Relaxed structures from a DFT study of gaseous RhH2Cl; name: chlorodihydridorhodium

They can include metastable forms and fragments. An ion may have rearranged or come apart. Learned potentials proposed many of the starting structures.

The neutral form of RhH2Cl (1 Cl, 2 H and 1 Rh atoms, singlet), relaxed in ωB97X-D3(BJ):
4
pbc="F F F"
Rh -0.429 0.612 -0.061
H 0.039 -0.137 -1.271
H 1.044 0.711 0.19
Cl -0.654 -1.187 1.143

The cation of RhH2Cl (1 Cl, 2 H and 1 Rh atoms, charge +1, doublet), relaxed in ωB97X-D3(BJ):
4
pbc="F F F"
Rh -0.598 0.715 0.226
H 0.419 0.158 -0.945
H 0.94 0.378 -0.26
Cl -0.76 -1.251 0.979

The anion of RhH2Cl (1 Cl, 2 H and 1 Rh atoms, charge -1, doublet), relaxed in ωB97X-D3(BJ):
4
pbc="F F F"
Rh -0.019 -0.014 0.031
H 0.028 0.136 -1.511
H 1.15 0.889 -0.439
Cl -1.158 -1.011 1.919
